Relaxed structures from a DFT study of Ti(OMe)4 adsorbed on bare Rh(111)

They can include metastable forms and reference structures, such as a clean host or a free molecule. Learned potentials proposed many of the starting structures, and made any amorphous part.

A slab (C4H12O4Rh64Ti), relaxed in r2SCAN+rVV10 with the first 32 atoms held:
85
Lattice="10.7142 0 0 -5.3571 9.2788 0 0 0 30" pbc="T T F"
Rh 0 1.546 5
Rh 2.679 1.546 5
Rh 5.357 1.546 5
Rh 8.036 1.546 5
Rh -1.339 3.866 5
Rh 1.339 3.866 5
Rh 4.018 3.866 5
Rh 6.696 3.866 5
Rh -2.679 6.186 5
Rh 0 6.186 5
Rh 2.679 6.186 5
Rh 5.357 6.186 5
Rh -4.018 8.506 5
Rh -1.339 8.506 5
Rh 1.339 8.506 5
Rh 4.018 8.506 5
Rh 1.339 0.773 7.187
Rh 4.018 0.773 7.187
Rh 6.696 0.773 7.187
Rh 9.375 0.773 7.187
Rh 0 3.093 7.187
Rh 2.679 3.093 7.187
Rh 5.357 3.093 7.187
Rh 8.036 3.093 7.187
Rh -1.339 5.413 7.187
Rh 1.339 5.413 7.187
Rh 4.018 5.413 7.187
Rh 6.696 5.413 7.187
Rh -2.679 7.732 7.187
Rh 0 7.732 7.187
Rh 2.679 7.732 7.187
Rh 5.357 7.732 7.187
Rh 0.001 0.005 9.334
Rh 8.025 0.006 9.33
Rh 1.333 2.323 9.332
Rh 4.014 2.317 9.331
Rh 6.693 2.321 9.334
Rh -2.674 4.638 9.337
Rh 2.67 4.642 9.331
Rh 5.359 4.641 9.331
Rh 1.326 6.958 9.342
Rh 4.015 6.963 9.333
Rh 6.686 6.971 9.304
Rh -1.342 2.344 9.364
Rh -0.015 4.648 9.371
Rh -1.343 6.953 9.358
Rh -2.67 9.269 9.353
Rh -0.024 9.264 9.367
Rh -0.004 1.543 11.49
Rh 5.351 1.549 11.485
Rh 8.03 1.541 11.484
Rh 2.67 1.556 11.484
Rh 1.356 3.837 11.483
Rh 4.017 3.864 11.481
Rh 6.659 3.865 11.486
Rh -2.745 6.187 11.497
Rh 2.712 6.193 11.478
Rh 5.348 6.194 11.489
Rh -4.05 8.511 11.482
Rh 1.361 8.52 11.482
Rh 4.012 8.513 11.488
Rh -1.366 3.862 11.607
Rh 0.093 6.17 11.561
Rh -1.356 8.517 11.581
O -1.615 8.171 13.611
O -1.564 4.178 13.682
Ti -1.785 6.17 13.663
O 0.166 6.2 13.672
H 0.994 4.325 14.036
H 7.293 3.318 14.084
H 2.107 5.723 14.154
H 8.713 2.254 14.279
H 4.246 0.741 14.367
C 8.342 3.276 14.417
C 1.086 5.375 14.356
H 0.188 8.798 14.42
C -0.891 8.961 14.534
H 5.704 6.37 14.69
H -4.143 7.908 14.879
O -2.981 6.204 15.021
C 6.514 6.871 15.235
H 0.892 5.433 15.432
H 8.381 3.547 15.476
H -1.194 8.683 15.55
H 6.279 6.871 16.303

A slab (C4H12O4Rh64Ti), relaxed in r2SCAN+rVV10 with the first 32 atoms held:
85
Lattice="10.7142 0 0 -5.3571 9.2788 0 0 0 30" pbc="T T F"
Rh 0 1.546 5
Rh 2.679 1.546 5
Rh 5.357 1.546 5
Rh 8.036 1.546 5
Rh -1.339 3.866 5
Rh 1.339 3.866 5
Rh 4.018 3.866 5
Rh 6.696 3.866 5
Rh -2.679 6.186 5
Rh 0 6.186 5
Rh 2.679 6.186 5
Rh 5.357 6.186 5
Rh -4.018 8.506 5
Rh -1.339 8.506 5
Rh 1.339 8.506 5
Rh 4.018 8.506 5
Rh 1.339 0.773 7.187
Rh 4.018 0.773 7.187
Rh 6.696 0.773 7.187
Rh 9.375 0.773 7.187
Rh 0 3.093 7.187
Rh 2.679 3.093 7.187
Rh 5.357 3.093 7.187
Rh 8.036 3.093 7.187
Rh -1.339 5.413 7.187
Rh 1.339 5.413 7.187
Rh 4.018 5.413 7.187
Rh 6.696 5.413 7.187
Rh -2.679 7.732 7.187
Rh 0 7.732 7.187
Rh 2.679 7.732 7.187
Rh 5.357 7.732 7.187
Rh 0.001 0.002 9.329
Rh 2.675 0.004 9.337
Rh -1.342 2.328 9.337
Rh 4.009 2.325 9.335
Rh 6.694 2.325 9.328
Rh 5.354 4.642 9.333
Rh -1.347 6.957 9.329
Rh 1.347 6.963 9.305
Rh 4.017 6.954 9.331
Rh -0.007 9.276 9.334
Rh 2.674 9.277 9.331
Rh 1.33 2.349 9.37
Rh -2.672 4.649 9.375
Rh -0.014 4.643 9.364
Rh 2.656 4.637 9.353
Rh -4 6.951 9.368
Rh -0.005 1.518 11.478
Rh 2.676 1.544 11.492
Rh 5.347 1.549 11.489
Rh 8.011 1.519 11.473
Rh 4.017 3.87 11.486
Rh 6.651 3.86 11.481
Rh 0.016 6.241 11.491
Rh 2.675 6.21 11.475
Rh 5.334 6.191 11.491
Rh -4.034 8.52 11.487
Rh -1.345 8.529 11.486
Rh 1.331 8.508 11.492
Rh 4.008 8.503 11.487
Rh -1.402 3.8 11.562
Rh 1.347 3.866 11.613
Rh -2.693 6.201 11.583
O -2.245 6.267 13.606
O -1.483 3.731 13.677
O 1.15 4.186 13.684
Ti -0.438 5.377 13.668
H -0.283 2.071 14.045
H 8.663 1.81 14.144
H 3.021 4.977 14.116
C -1.24 2.517 14.357
H 7.019 5.05 14.45
H 6.63 6.79 14.371
H 2.797 3.249 14.492
C 2.309 4.229 14.494
C -3.284 6.063 14.543
H -0.864 8.223 14.933
H 0.91 8.28 14.88
O 0.093 6.396 15.066
C 0.051 7.776 15.339
H -1.206 2.71 15.436
H 2.02 4.503 15.514
H -2.881 6.198 15.553
H 0.08 7.936 16.421

A slab (C4H12O4Rh64Ti), relaxed in r2SCAN+rVV10 with the first 32 atoms held:
85
Lattice="10.7142 0 0 -5.3571 9.2788 0 0 0 30" pbc="T T F"
Rh 0 1.546 5
Rh 2.679 1.546 5
Rh 5.357 1.546 5
Rh 8.036 1.546 5
Rh -1.339 3.866 5
Rh 1.339 3.866 5
Rh 4.018 3.866 5
Rh 6.696 3.866 5
Rh -2.679 6.186 5
Rh 0 6.186 5
Rh 2.679 6.186 5
Rh 5.357 6.186 5
Rh -4.018 8.506 5
Rh -1.339 8.506 5
Rh 1.339 8.506 5
Rh 4.018 8.506 5
Rh 1.339 0.773 7.187
Rh 4.018 0.773 7.187
Rh 6.696 0.773 7.187
Rh 9.375 0.773 7.187
Rh 0 3.093 7.187
Rh 2.679 3.093 7.187
Rh 5.357 3.093 7.187
Rh 8.036 3.093 7.187
Rh -1.339 5.413 7.187
Rh 1.339 5.413 7.187
Rh 4.018 5.413 7.187
Rh 6.696 5.413 7.187
Rh -2.679 7.732 7.187
Rh 0 7.732 7.187
Rh 2.679 7.732 7.187
Rh 5.357 7.732 7.187
Rh 8.027 0 9.328
Rh -1.342 2.329 9.327
Rh 1.335 2.322 9.325
Rh 4.014 2.319 9.326
Rh 6.693 2.322 9.323
Rh 2.671 4.644 9.325
Rh 5.356 4.643 9.325
Rh -2.675 4.657 9.348
Rh -0.013 4.659 9.349
Rh -4.006 6.962 9.348
Rh 1.317 6.961 9.35
Rh 4.013 6.963 9.324
Rh -5.354 9.278 9.325
Rh -2.674 9.266 9.347
Rh -0.012 9.268 9.347
Rh -1.347 6.964 9.41
Rh -0.014 1.549 11.484
Rh 8.034 1.55 11.485
Rh 2.656 1.571 11.473
Rh 5.365 1.571 11.47
Rh -1.348 3.84 11.477
Rh 1.341 3.848 11.474
Rh 6.677 3.847 11.47
Rh 4.011 3.87 11.48
Rh 2.699 6.192 11.472
Rh 5.32 6.192 11.474
Rh -4.059 8.528 11.482
Rh 1.361 8.525 11.477
Rh 4.009 8.517 11.483
Rh -2.748 6.156 11.598
Rh 0.056 6.159 11.604
Rh -1.344 8.572 11.603
O -2.943 5.976 13.715
O 0.275 6.127 13.724
O -1.257 8.86 13.716
H 2.608 0.999 13.948
Ti -1.386 6.989 13.866
H 0.677 4.123 14.06
H 5.778 6.329 14.125
H 4.265 1.528 14.348
H 6.33 4.643 14.316
C 3.561 0.692 14.406
H 2.022 5.258 14.357
C 0.942 5.114 14.455
C 6.607 5.692 14.463
H 3.383 0.415 15.449
H 0.642 5.18 15.505
H 6.823 5.887 15.518
O -1.458 7.013 15.702
H 0.042 8.343 16.251
C -0.659 7.618 16.684
H -0.078 6.86 17.22
H -1.289 8.137 17.414

A slab (C4H12O4Rh64Ti), relaxed in rev-vdW-DF2 with the first 32 atoms held:
85
Lattice="10.7806 0 0 -5.3903 9.3363 0 0 0 30.186" pbc="T T F"
Rh 0 1.556 5.031
Rh 2.696 1.556 5.031
Rh 5.39 1.556 5.031
Rh 8.086 1.556 5.031
Rh -1.347 3.89 5.031
Rh 1.347 3.89 5.031
Rh 4.043 3.89 5.031
Rh 6.737 3.89 5.031
Rh -2.696 6.224 5.031
Rh 0 6.224 5.031
Rh 2.696 6.224 5.031
Rh 5.39 6.224 5.031
Rh -4.043 8.559 5.031
Rh -1.347 8.559 5.031
Rh 1.347 8.559 5.031
Rh 4.043 8.559 5.031
Rh 1.347 0.778 7.232
Rh 4.043 0.778 7.232
Rh 6.737 0.778 7.232
Rh 9.433 0.778 7.232
Rh 0 3.112 7.232
Rh 2.696 3.112 7.232
Rh 5.39 3.112 7.232
Rh 8.086 3.112 7.232
Rh -1.347 5.447 7.232
Rh 1.347 5.447 7.232
Rh 4.043 5.447 7.232
Rh 6.738 5.447 7.232
Rh -2.696 7.78 7.232
Rh 0 7.78 7.232
Rh 2.696 7.78 7.232
Rh 5.39 7.78 7.232
Rh -0.001 0.006 9.393
Rh 8.074 0.006 9.39
Rh 1.34 2.337 9.391
Rh 4.037 2.332 9.391
Rh 6.732 2.337 9.394
Rh -1.352 2.358 9.423
Rh -2.691 4.667 9.4
Rh -0.016 4.678 9.435
Rh 2.686 4.671 9.39
Rh 5.389 4.671 9.389
Rh -1.351 6.998 9.421
Rh 1.334 7.002 9.403
Rh 4.038 7.008 9.391
Rh 6.725 7.015 9.365
Rh -2.688 9.327 9.413
Rh -0.026 9.322 9.428
Rh 2.73 6.231 11.548
Rh -0.003 1.552 11.562
Rh 2.686 1.567 11.556
Rh 5.385 1.562 11.557
Rh 8.075 1.553 11.555
Rh 1.368 3.862 11.552
Rh 4.043 3.889 11.554
Rh 6.703 3.891 11.555
Rh -2.759 6.225 11.567
Rh 0.093 6.212 11.637
Rh 5.382 6.231 11.558
Rh -4.076 8.562 11.553
Rh 1.369 8.574 11.553
Rh 4.037 8.567 11.559
Rh -1.368 3.885 11.67
Rh -1.368 8.569 11.653
O -1.564 4.215 13.75
O -1.656 8.21 13.688
Ti -1.781 6.193 13.764
O 0.17 6.278 13.768
H 7.762 2.8 14.23
H 1.004 4.409 14.204
H 2.12 5.822 14.278
H 4.135 0.749 14.473
C 1.093 5.476 14.49
C 8.722 3.2 14.611
H 0.1 8.908 14.567
C -0.996 9.027 14.644
H -1.332 2.373 14.672
H 5.826 6.327 15.114
O -2.886 6.237 15.205
H -4.119 7.908 15.183
H 8.555 3.634 15.611
H 0.889 5.58 15.57
C 6.682 6.868 15.556
H -1.326 8.726 15.654
H 6.573 6.875 16.653

A slab (C4H12O4Rh64Ti), relaxed in vdW-DF2 with the first 32 atoms held:
85
Lattice="11.1738 0 0 -5.5869 9.6768 0 0 0 31.287" pbc="T T F"
Rh 0 1.612 5.214
Rh 2.794 1.612 5.214
Rh 5.587 1.612 5.214
Rh 8.381 1.612 5.214
Rh -1.396 4.032 5.214
Rh 1.396 4.032 5.214
Rh 4.19 4.032 5.214
Rh 6.983 4.032 5.214
Rh -2.794 6.451 5.214
Rh 0 6.451 5.214
Rh 2.794 6.451 5.214
Rh 5.587 6.451 5.214
Rh -4.19 8.871 5.214
Rh -1.396 8.871 5.214
Rh 1.396 8.871 5.214
Rh 4.19 8.871 5.214
Rh 1.396 0.806 7.495
Rh 4.19 0.806 7.495
Rh 6.983 0.806 7.495
Rh 9.777 0.806 7.495
Rh 0 3.226 7.495
Rh 2.794 3.226 7.495
Rh 5.587 3.226 7.495
Rh 8.381 3.226 7.495
Rh -1.396 5.645 7.495
Rh 1.396 5.645 7.495
Rh 4.19 5.645 7.495
Rh 6.983 5.645 7.495
Rh -2.794 8.064 7.495
Rh 0 8.064 7.495
Rh 2.794 8.064 7.495
Rh 5.587 8.064 7.495
Rh 0.001 0.007 9.729
Rh 8.367 0.006 9.725
Rh 1.388 2.421 9.726
Rh 4.185 2.416 9.727
Rh 6.979 2.421 9.729
Rh -2.788 4.841 9.74
Rh 2.784 4.842 9.726
Rh 5.588 4.842 9.725
Rh 1.38 7.255 9.745
Rh 4.188 7.264 9.727
Rh 6.976 7.268 9.701
Rh -1.401 2.45 9.769
Rh -0.02 4.85 9.781
Rh -1.401 7.248 9.766
Rh -2.783 9.663 9.753
Rh -0.032 9.656 9.775
Rh -0.004 1.607 11.98
Rh 2.782 1.627 11.972
Rh 5.584 1.621 11.975
Rh 8.37 1.604 11.97
Rh 1.423 3.997 11.965
Rh 4.191 4.03 11.972
Rh 6.941 4.034 11.968
Rh -2.858 6.45 12.024
Rh 2.842 6.46 11.963
Rh 5.583 6.458 11.978
Rh -4.227 8.874 11.966
Rh 1.423 8.89 11.971
Rh 4.187 8.879 11.977
Rh -1.423 4.017 12.108
Rh 0.118 6.434 12.07
Rh -1.424 8.893 12.085
O -1.755 8.478 14.176
O -1.653 4.423 14.251
Ti -1.84 6.432 14.28
O 0.133 6.522 14.293
H 8.062 3.039 14.839
H 0.965 4.676 14.854
H 2.071 6.08 14.887
H 4.144 0.682 15.016
C 1.052 5.742 15.09
H -0.056 9.24 15.137
H -1.426 2.587 15.204
C 9.037 3.416 15.167
C -1.147 9.32 15.181
O -2.931 6.471 15.766
H 6.166 6.59 15.777
H -4.162 8.156 15.791
H 0.82 5.901 16.148
H 8.932 3.868 16.156
C 7.033 7.129 16.171
H -1.495 8.992 16.167
H 6.983 7.144 17.263
